Relaxed structures: amorphous Hf53Pb24Zn23 oxide

A learned potential made each cell by melting and quenching, and DFT then relaxed it at 0 K.

A cell of the glass, with its volume free (Hf21O60Pb9Zn9), relaxed in r2SCAN+rVV10:
99
Lattice="11.1831 0 0 0 11.1831 0 0 0 11.1831" pbc="T T T"
O 5.944 4.371 0.05
O 1.111 11.149 0.13
O 0.179 5.533 0.18
O 5.028 1.362 0.408
O 7.881 6.195 0.424
Hf 1.205 7.172 0.391
O 8.951 8.826 0.417
Hf 6.972 8.18 0.701
O 6.585 10.144 0.791
O 10.747 2.283 1.078
Hf 10.25 4.157 1.086
Hf 4.197 3.102 1.166
O 5.429 6.945 1.361
O 3.666 5.011 1.569
O 0.052 8.439 1.587
Hf 0.877 0.933 1.832
Hf 6.818 5.128 1.824
O 10.221 10.792 1.797
O 2.449 2.224 1.932
O 2.461 7.454 2.017
O 6.037 3.273 2.231
O 8.739 4.565 2.443
O 7.784 7.725 2.536
Hf 9.481 8.823 2.72
Pb 4.109 10.328 2.818
O 1.858 10.543 2.842
Pb 8.897 1.057 2.888
O 0.22 4.353 2.894
Hf 3.979 6.54 2.884
Zn 1.38 8.672 3.007
Zn 1.952 3.399 3.52
O 5.824 5.648 3.619
O 8.345 10.217 3.683
O 11.07 1.206 3.849
Pb 5.722 1.776 3.945
O 3.967 3.42 3.936
O 10.098 7.069 3.89
O 4.483 8.237 4.064
Hf 9.92 5.037 4.177
O 3.631 0.712 4.397
O 10.734 9.327 4.404
Zn 0.853 10.727 4.516
O 3.185 5.865 4.736
Pb 7.019 7.403 4.751
O 1.912 8.386 4.89
O 9.65 3.27 5.247
Hf 4.906 4.614 5.243
O 8.283 5.569 5.335
O 1.401 3.078 5.494
Hf 0.188 7.633 5.513
O 6.305 3.207 5.679
O 0.141 5.575 5.673
Hf 10.931 1.863 5.877
Hf 3.644 7.87 5.936
Pb 8.77 9.76 6.02
O 1.153 0.282 6.244
Hf 3.194 0.659 6.322
Zn 8.044 3.93 6.26
O 5.257 6.428 6.272
Hf 1.939 4.811 6.438
O 9.331 0.653 6.532
O 3.614 9.899 6.504
O 5.251 0.587 6.718
O 3.784 4.038 6.836
O 2.115 6.889 6.998
O 10.699 8.506 7.121
O 6.706 8.608 7.167
Zn 6.228 2.067 7.332
Hf 5.426 10.025 7.805
O 10.664 2.305 7.932
O 8.018 2.85 7.913
O 4.345 8.195 8.027
O 2.796 1.442 8.206
Pb 10.247 4.543 8.203
Hf 6.041 6.909 8.215
O 1.351 4.42 8.275
Pb 0.958 9.776 8.278
Hf 8.943 1.052 8.547
O 7.339 5.374 8.591
O 7.237 11.066 8.559
Zn 2.938 6.946 8.74
Zn 4.09 3.925 8.773
O 5.613 2.639 9.056
O 4.579 5.762 9.08
O 10.195 10.861 9.384
Pb 1.245 2.393 9.65
O 4.816 10.743 9.56
Zn 4.04 1.407 9.7
Hf 7.275 3.723 9.811
Pb 9.012 6.958 9.897
O 6.722 7.914 9.862
O 0.39 8.41 10.182
O 7.929 1.687 10.334
O 9.216 4.068 10.433
O 3.336 3.228 10.47
Hf 6.409 0.315 10.597
O 2.869 7.074 10.577
Zn 4.422 5.945 11.05
Hf 10.653 9.944 11.152

A cell of the glass, with its volume free (Hf21O61Pb10Zn9), relaxed in r2SCAN+rVV10:
101
Lattice="11.2641 0 0 0 11.2641 0 0 0 11.2641" pbc="T T T"
O 7.367 6.702 0.006
O 3.959 2.287 0.077
O 6.381 0.397 0.19
O 3.466 5.354 0.175
O 0.621 8.179 0.282
Zn 1.276 4.606 0.373
O 6.784 2.934 0.452
O 8.895 9.807 0.472
O 3.903 10.807 0.763
Pb 1.725 1.497 0.915
Hf 10.884 9.969 0.973
Zn 4.987 1.15 1.403
O 2.779 7.5 1.437
O 5.466 4.677 1.674
O 0.28 5.596 1.799
Hf 4.176 9.053 1.8
Pb 7.363 7.613 2.016
O 6.13 9.539 1.98
Pb 7.891 11.161 2.05
O 10.461 0.256 2.135
Pb 7.637 4.223 2.079
O 1.328 9.753 2.226
Hf 3.819 5.73 2.283
Hf 0.878 7.541 2.274
O 2.318 3.741 2.359
O 10.206 8.218 2.396
O 5.057 7.265 2.513
O 4.956 1.643 3.238
O 2.111 6.239 3.496
Zn 11.184 1.22 3.606
Hf 0.7 4.578 3.569
O 3.596 9.578 3.678
O 2.031 1.041 3.839
O 7.364 2.933 3.82
O 10.655 3.054 3.78
Hf 3.324 2.679 3.857
O 4.285 4.686 3.989
Hf 1.742 10.264 4.165
O 0.711 8.399 4.264
Hf 9.859 7.929 4.415
O 8.619 9.506 4.477
Zn 9.045 2.744 4.818
O 11.025 5.905 4.835
Pb 5.498 9.052 4.805
Hf 6.253 1.744 5.027
O 1.948 3.778 4.996
O 11.199 11.149 5.106
O 8.618 6.543 5.249
Zn 1.91 7.143 5.186
O 8.372 0.971 5.346
O 5.732 11.153 5.504
O 4.397 2.721 5.624
Hf 4.212 5.036 5.95
O 3.738 6.999 5.974
Hf 9.325 10.623 6.024
O 2.288 9.911 6.185
O 10.15 8.57 6.296
O 8.897 3.822 6.418
Hf 9.95 5.484 6.605
Zn 1.519 3.062 6.699
O 6.002 5.253 6.736
Zn 1.035 0.071 6.806
Pb 7.202 7.322 6.821
O 6.558 2.344 6.931
O 1.439 7.479 7.025
O 0.257 4.357 7.326
O 5.105 9.067 7.25
Zn 6.198 10.718 7.354
O 2.993 4.452 7.484
Hf 3.205 8.669 7.572
O 8.073 10.216 7.604
O 1.698 1.528 7.765
Hf 7.329 3.973 7.756
O 10.739 10.616 7.786
Pb 4.171 2.039 7.972
Hf 11.122 8.601 8.035
O 8.36 5.808 8.077
Hf 1.556 5.764 8.164
O 10.796 6.546 8.177
O 3.255 6.974 8.829
O 3.542 10.504 8.922
O 5.938 0.551 8.975
Pb 10.666 2.058 9.238
O 1.596 8.847 9.157
O 8.45 3.208 9.258
O 5.811 3.571 9.311
O 9.668 8.49 9.439
Zn 1.832 10.771 9.636
Hf 8.432 10.021 9.681
Pb 5.805 7.107 9.779
O 6.612 9.253 9.878
O 8.785 0.693 10.007
Hf 7.152 1.854 10.071
O 1.221 5.859 10.114
Pb 9.505 6.236 10.223
Hf 5.041 10.467 10.334
Hf 2.365 7.472 10.653
O 0.452 11.15 10.786
O 4.27 8.509 10.903
O 0.616 2.964 10.969
Hf 4.954 3.926 11.148

A cell of the glass, with its volume free (Hf21O60Pb9Zn9), relaxed in r2SCAN+rVV10:
99
Lattice="11.1095 0 0 0 11.1095 0 0 0 11.1095" pbc="T T T"
Hf 5.81 2.069 0.127
Zn 2.169 1.621 0.19
Hf 9.778 9.021 0.604
O 3.547 9.059 0.735
Pb 8.74 4.069 0.821
O 8.686 7.373 0.781
O 0.662 8.677 0.79
O 8.934 10.792 0.783
O 3.832 2.418 0.932
O 6.007 0.261 1.027
O 1.182 3.088 1.01
Hf 4.341 7.111 1.029
O 6.036 8.171 0.997
Zn 0.647 6.738 1.316
O 4.782 5.226 1.617
O 0.988 0.589 1.676
Hf 1.991 10.019 1.668
O 9.746 2.159 1.829
O 6.729 2.875 1.782
Hf 2.903 4.308 1.787
O 2.458 6.438 2.016
Hf 5.32 9.802 2.005
O 7.485 5.432 2.243
O 10.546 5.906 2.514
Pb 8.185 0.777 2.625
O 3.663 10.847 2.634
Zn 3.672 1.596 2.803
Hf 8.734 6.878 2.808
O 9.745 8.727 2.789
Hf 0.409 2.228 2.861
Hf 6.011 4.351 3.048
O 4.389 8.014 3.028
O 1.409 4.146 3.185
O 4.113 3.423 3.344
O 1.553 9.251 3.443
O 6.285 9.828 3.724
Zn 2.551 7.474 3.786
O 2.041 1.658 4.019
O 7.426 7.533 4.201
O 10.415 0.161 4.375
O 10.383 3.24 4.361
Hf 0.12 5.212 4.389
Hf 10.872 9.21 4.452
O 7.016 3.377 4.646
O 5.491 5.619 4.616
O 9.166 5.646 4.603
O 0.769 7.109 4.747
Hf 5.524 8.079 4.702
Zn 2.788 3.258 4.892
Pb 2.861 10.703 5.47
Hf 8.787 3.695 5.586
O 3.409 7.504 5.605
O 1.688 4.644 5.747
O 9.638 8.232 5.717
Pb 6.804 0.034 5.806
Hf 8.177 6.866 6.043
O 5.031 9.659 5.997
O 4.184 2.901 6.187
Hf 5.69 4.325 6.193
O 0.486 9.882 6.285
Hf 10.383 0.681 6.39
Zn 1.747 6.71 6.492
O 9.033 2.098 6.649
O 6.381 7.536 6.556
O 7.639 4.969 6.724
O 10.427 4.86 6.803
O 8.775 10.445 6.802
O 0.879 1.885 6.949
O 6.3 2.769 7.512
Hf 1.161 3.772 7.527
O 4.844 5.397 7.636
Pb 4.476 7.769 7.581
O 3.336 0.403 7.7
Hf 10.062 9.079 7.701
O 0.281 7.442 7.863
O 8.821 7.284 7.956
Hf 4.442 2.109 8.111
O 2.14 5.664 8.263
Zn 1.51 0.469 8.448
O 10.778 11.019 8.355
O 2.789 3.145 8.688
Hf 10.074 5.778 8.659
Zn 7.296 3.626 8.913
O 10.993 3.886 9.103
Hf 3.828 4.972 9.358
O 5.251 0.956 9.586
O 8.348 5.166 9.558
Pb 1.62 7.617 9.63
O 9.697 8.974 9.743
Pb 4.161 10.186 9.671
O 5.198 3.549 9.802
Pb 7.301 7.315 10.032
O 4.551 6.687 10.179
O 2.205 0.029 10.307
O 7.722 2.37 10.404
Pb 9.765 1.215 10.45
O 0.016 6.23 10.473
Zn 0.762 4.358 10.72
O 2.604 4.969 10.979

A cell of the glass, with its volume free (Hf21O61Pb10Zn9), relaxed in r2SCAN+rVV10:
101
Lattice="11.329 0 0 0 11.329 0 0 0 11.329" pbc="T T T"
O 0.833 0.088 0.136
Zn 6.49 4.209 0.091
O 8.487 6.728 0.409
O 11.186 5.361 0.658
O 3.092 4.762 0.786
O 10.416 2.771 0.902
Zn 4.396 6.284 0.952
O 6.533 0.984 1.235
O 4.615 9.165 1.15
Hf 8.504 1.83 1.335
Pb 6.831 9.846 1.437
O 6.117 5.474 1.546
Hf 0.706 1.484 1.652
Pb 4.749 2.368 1.833
Pb 2.462 9.209 1.991
O 10.1 0.658 2.121
O 2.764 1.091 2.083
O 1.075 3.433 2.229
O 8.522 4.065 2.208
Hf 7.879 6.188 2.289
Hf 10.598 4.441 2.384
O 3.022 6.887 2.36
Hf 2.5 4.831 2.794
O 9.837 6.233 3.021
O 7.741 8.078 3.053
O 8.097 1.614 3.479
O 0.673 0.959 3.676
O 6.573 10.461 3.725
O 0.772 5.368 3.798
Pb 4.894 7.086 3.809
O 4.241 4.952 3.855
Hf 10.037 1.047 4.13
O 10.245 3.172 4.118
O 0.768 8.369 4.106
O 2.817 10.287 4.083
Hf 2.644 1.024 4.206
Zn 8.124 3.709 4.22
O 2.479 3.162 4.325
O 7.521 5.608 4.405
Hf 10.932 6.911 4.575
Hf 6.544 0.916 4.703
O 4.604 1.308 4.712
Hf 7.825 9.208 4.693
Zn 0.687 3.566 5.022
O 9.231 10.672 4.956
O 6.834 2.87 5.447
O 3.45 7.554 5.497
O 9.237 7.711 5.541
Hf 2.121 9.012 5.476
Pb 4.317 3.879 5.761
O 6.575 8.194 5.862
O 2.057 1.058 6.181
O 10.467 1.212 6.155
Hf 7.679 6.385 6.252
O 7.029 11.29 6.323
O 0.064 6.206 6.381
Zn 4.8 8.548 6.61
O 0.487 3.444 6.931
O 5.902 5.703 6.872
O 3.389 9.884 6.919
O 0.716 8.968 6.952
Hf 9.02 0.027 7.063
O 8.922 4.941 7.089
Pb 3.959 0.682 7.376
Zn 10.301 8.262 7.423
Hf 0.538 1.421 7.617
Pb 7.077 3.358 7.678
O 8.775 9.477 7.691
Hf 10.892 4.976 7.817
O 8.343 1.579 8.136
O 7.645 7.113 8.418
Zn 1.934 9.445 8.355
O 10.567 11.297 8.405
O 5.204 8.351 8.467
O 1.79 0.044 8.63
Zn 7.198 9.037 8.654
O 4.053 5.071 8.86
Hf 5.551 6.342 8.85
O 10.434 6.916 8.931
O 2.881 2.309 8.978
O 11.153 2.331 9.312
O 1.232 4.944 9.492
O 9.79 4.456 9.63
Zn 9.21 2.151 9.747
O 6.902 5.158 9.791
Hf 8.683 6.133 9.897
O 2.589 8.778 9.981
Pb 6.331 0.932 10.194
Hf 3.226 3.909 10.173
O 6.485 9.864 10.222
Hf 2.375 0.814 10.331
Hf 4.539 9.106 10.424
Pb 10.34 10.378 10.462
O 4.08 11.195 10.471
Pb 0.88 7.019 10.595
Hf 0.103 3.755 10.748
O 4.933 7.097 10.67
O 8.89 0.582 11.009
O 4.869 3.011 10.978
O 7.848 2.892 11.069
O 1.747 2.584 11.245

A cell of the glass, with its volume free (Hf21O60Pb9Zn9), relaxed in r2SCAN+rVV10:
99
Lattice="11.1036 0 0 0 11.1036 0 0 0 11.1036" pbc="T T T"
O 4.78 3.497 0.141
Hf 3.984 7.282 0.062
O 5.137 8.986 0.064
O 9.388 1.143 0.181
O 1.453 2.945 0.35
Hf 0.341 7.255 0.267
O 9.44 7.32 0.286
O 8.18 9.499 0.344
O 3.94 0.718 0.531
O 5.323 5.887 0.804
O 6.808 0.987 0.923
Zn 6.403 10.172 0.913
Pb 8.869 5.156 1.073
O 0.257 5.531 1.248
O 2.375 7.376 1.385
O 1.483 10.763 1.378
O 10.194 3 1.685
O 7.047 3.593 1.845
O 2.977 4.467 1.779
Hf 8.32 1.953 1.881
Hf 8.924 8.53 2.048
O 11.005 8.508 1.962
Hf 5.094 4.122 2.112
Hf 1.053 3.887 2.156
Hf 3.134 0.805 2.378
Hf 1.804 9 2.633
O 3.633 9.863 2.584
Zn 0.138 0.491 2.712
O 8.315 6.779 2.69
O 7.045 9.543 2.662
O 9.335 0.353 2.761
O 1.47 1.942 2.874
O 4.603 2.287 2.966
Zn 2.93 6.08 2.992
O 4.76 5.534 3.516
O 7.354 1.669 3.856
O 1.407 5.053 3.934
Pb 5.223 8.755 3.87
O 9.031 9.074 4.114
O 0.922 10.197 4.061
O 2.399 7.723 4.16
Hf 7.961 10.788 4.157
O 3.464 0.556 4.413
O 9.107 3.989 4.677
Hf 5.136 1.513 4.879
Pb 8.634 6.311 4.855
O 6.007 10.673 4.892
Zn 10.669 9.157 5.036
Zn 5.565 5.249 5.175
O 10.727 7.211 5.195
Pb 0.366 3.19 5.289
O 5.971 3.428 5.455
Hf 1.413 6.469 5.495
Hf 8.153 2.586 5.688
O 8.944 0.519 5.765
Pb 2.35 10.361 5.92
O 6.086 6.811 6.119
O 1.256 1.213 6.618
O 3.927 2.108 6.569
O 6.511 1.34 6.691
O 0.704 4.925 6.723
O 3.192 6.029 6.754
O 10.973 9.958 6.789
O 9.897 2.58 6.917
Hf 10.458 0.705 7.385
O 7.644 3.565 7.408
O 1.337 7.469 7.368
Pb 7.011 10.434 7.467
Hf 5.575 2.948 7.615
Hf 4.803 6.876 7.554
O 4.626 8.912 7.74
O 5.235 4.868 8.132
Pb 9.279 4.985 8.081
Pb 10.56 8.19 8.118
Hf 2.477 1.821 8.162
Hf 1.787 5.604 8.377
O 8.851 0.353 8.67
O 1.9 3.614 8.815
O 4.253 2.24 9.042
Zn 8.308 2.227 9.015
O 2.724 11.081 9.027
O 0.407 1.191 9.169
Hf 4.212 9.812 9.44
O 5.82 11.089 9.392
O 5.412 6.983 9.527
O 6.62 2.945 9.589
O 0.353 6.303 9.583
O 9.659 3.535 9.682
Pb 7.715 7.881 9.82
O 7.717 5.584 9.945
O 3.185 5.771 9.945
Hf 5.857 4.966 10.088
O 2.737 8.585 10.152
O 11.029 9.28 10.156
Zn 9.474 10.527 10.417
Zn 1.514 10.351 10.493
Hf 5.414 1.583 10.663
Hf 10.835 2.364 10.681
Zn 2.903 3.954 10.735

A cell of the glass, with its volume free (Hf21O61Pb10Zn9), relaxed in r2SCAN+rVV10:
101
Lattice="11.3679 0 0 0 11.3679 0 0 0 11.3679" pbc="T T T"
Hf 6.855 3.269 0.006
O 4.896 7.578 0.116
O 8.209 4.76 0.238
O 2.499 4.968 0.168
Hf 1.971 0.556 0.435
O 5.121 4.273 0.365
O 5.331 10.86 0.497
O 2.236 9.892 0.791
O 9.298 7.097 0.887
O 3.63 1.771 1.037
O 1.021 7.594 1.098
Hf 6.112 9.016 1.33
O 10.685 9.682 1.332
Hf 1.024 5.651 1.416
O 8.061 9.854 1.581
O 6.622 2.186 1.797
Zn 7.994 5.778 1.832
O 0.739 0.71 1.966
Hf 5.171 0.818 1.976
Pb 4.718 5.923 2.006
Pb 8.954 1.441 2.335
O 6.94 7.456 2.331
Zn 2.394 8.106 2.445
Hf 9.312 8.423 2.363
O 11.095 4.712 2.513
O 4.292 8.592 2.485
O 5.971 10.449 2.945
O 2.274 6.106 2.992
Hf 0.469 10.357 2.978
O 3.791 0.348 3.346
O 9.04 6.42 3.458
O 10.88 8.632 3.619
O 6.621 5.228 3.653
O 2.122 9.574 3.807
O 9.558 2.934 3.903
O 8.306 8.903 4.138
Hf 4.167 9.874 4.094
O 7.905 0.851 4.195
Hf 10.014 4.836 4.2
Hf 7.281 7.049 4.482
O 11.03 11.253 4.562
Hf 7.155 10.491 4.703
Pb 3.522 2.508 4.765
Zn 1.946 5.659 4.839
O 5.78 8.433 4.83
Zn 6.564 4.293 5.334
O 0.069 5.482 5.399
O 5.415 10.985 5.467
Zn 1.126 11.302 5.739
Pb 9.311 1.608 5.775
Pb 10.138 8.976 5.808
O 8.54 4.479 5.933
O 3.441 6.477 5.92
O 2.639 1.007 6.034
O 2.36 4.014 5.977
O 8.68 7.254 6.114
O 6.368 6.203 6.216
O 3.584 9.259 6.252
O 8.386 10.521 6.352
O 5.115 3.679 6.51
Hf 4.927 7.716 6.573
Zn 3.943 11.12 6.751
O 7.373 1.931 7.267
Pb 0.097 4.207 7.362
Hf 3.499 4.983 7.377
Hf 8.2 5.882 7.383
O 1.011 10.42 7.437
Pb 1.658 8.325 7.486
O 6.321 8.603 7.796
Zn 7.178 10.28 7.754
O 4.881 0.787 8.003
Hf 5.642 2.606 8.161
O 1.764 5.428 8.274
O 4.573 6.589 8.338
O 9.886 5.621 8.436
Pb 1.274 0.975 8.66
O 3.908 3.645 8.912
O 10.278 2.206 9.038
Hf 8.376 1.786 9.055
O 7.183 0.024 9.287
O 7.219 3.498 9.254
O 7.584 6.546 9.293
O 4.559 9.39 9.506
Hf 5.876 7.704 9.62
O 1.847 8.049 9.884
Hf 5.037 11.307 9.873
O 3.131 0.409 10.044
Zn 1.596 6.075 10.036
O 10.304 8.198 10.058
O 5.392 2.047 10.317
Hf 9.438 6.392 10.381
O 0.539 11.05 10.488
O 7.037 8.851 10.808
O 1.597 2.432 10.864
Hf 3.556 3.242 10.904
O 11.228 5.425 10.93
Pb 8.79 10.277 10.857
O 8.298 1.836 11.045
Zn 3.377 8.778 10.961
Hf 0.46 9.097 11.067
Pb 10.759 3.002 11.204
